Relaxed surfaces of BaRuO3 (R-3m)

Miller indices refer to the conventional cell with roughly a = 5.8 Å, c = 21.6 Å. A slab's termination, or an adsorbate's site, needn't be the most stable one. Unless it was free, the lattice is the bulk crystal's, which may come from another functional.

A (10-11) slab with CO added as an adsorbate (Ba6CO19Ru6, net moment 0.1 μB), relaxed in RPBE with the first 17 atoms held:
32
Lattice="5.8682 0 0 -2.9341 7.5368 0 0 0 24.6071" pbc="T T F"
O 2.934 0.235 6.785
Ba 2.934 7.385 6.96
O 0 2.697 7.866
Ba 2.934 2.747 7.928
O -1.386 5.446 8.07
O 1.386 5.446 8.07
Ru 0 6.854 8.5
O 1.467 0.572 9.126
O 4.401 0.572 9.126
Ru 0 4.34 9.126
Ru 0 1.838 9.703
O 1.354 3.263 10.176
O 4.514 3.263 10.176
O 0 5.944 10.36
Ba 2.934 5.897 10.505
O 0 1.143 11.602
Ba 2.934 1.143 11.602
Ba -0.001 4.011 12.746
O 2.937 4.247 12.805
O -1.481 6.796 13.174
O 1.483 6.794 13.174
Ru 0 0.647 13.572
O 1.452 1.971 13.84
O 4.417 1.968 13.843
Ru 2.935 5.743 14.096
Ru 2.934 3.086 14.688
O -1.632 4.634 15.074
O 1.634 4.636 15.073
O 2.935 7.352 15.347
Ba 0 6.798 15.493
C 2.934 2.372 16.361
O 2.936 1.876 17.434

A (10-11) slab with CH3 added as an adsorbate (Ba12CH3O36Ru12, net moment 0.6 μB), relaxed in RPBE with the first 30 atoms held:
64
Lattice="2.9341 7.5368 0 -8.8023 7.5368 0 0 0 24.6071" pbc="T T F"
O -5.868 7.772 6.785
O 0 7.772 6.785
Ba -2.934 7.385 6.96
Ba -5.868 14.922 6.96
Ba -2.934 2.747 7.928
O 0 2.697 7.866
O -2.934 10.233 7.866
Ba -5.868 10.283 7.928
O -4.482 5.446 8.07
O -1.386 5.446 8.07
O 1.386 5.446 8.07
O -4.32 12.983 8.07
Ru -5.868 6.854 8.5
Ru 0 6.854 8.5
Ru 0 4.34 9.126
O -7.335 8.109 9.126
O -4.401 8.109 9.126
O -1.467 8.109 9.126
O 1.467 8.109 9.126
Ru -2.934 11.877 9.126
Ru 0 1.838 9.703
Ru -2.934 9.374 9.703
O -1.354 3.263 10.176
O -7.448 10.8 10.176
O -4.288 10.8 10.176
O -1.58 10.8 10.176
O -5.868 5.944 10.36
O 0 5.944 10.36
Ba -2.934 5.897 10.505
Ba -5.868 13.434 10.505
O -0.008 1.141 11.625
Ba -5.874 8.534 11.636
Ba 0.005 8.487 11.624
O -2.922 8.689 11.626
Ba 0.074 3.813 12.697
O -2.935 3.908 12.744
Ba -3.01 11.369 12.702
O -5.867 11.605 12.677
O -7.419 6.633 13.097
O -4.305 6.634 13.072
O -1.57 6.618 13.089
O 1.544 6.62 13.113
Ru 0.004 0.499 13.617
Ru -2.94 8.048 13.603
Ru -2.946 5.48 14.073
O -7.293 9.243 14.084
O -4.443 9.247 14.093
Ru -5.863 12.999 14.077
O -1.527 1.662 14.158
O -1.389 9.181 14.172
Ru -2.937 2.996 14.454
Ru -5.865 10.506 14.65
O -4.306 4.38 14.977
O -1.575 4.394 14.987
O 1.601 4.409 15.057
O -4.53 11.949 15.056
Ba -0.002 6.764 15.317
Ba -5.879 6.866 15.339
O -2.955 7.031 15.331
O -5.854 14.584 15.343
C -5.867 9.885 16.673
H -6.781 9.319 16.926
H -4.956 9.316 16.923
H -5.867 10.798 17.282
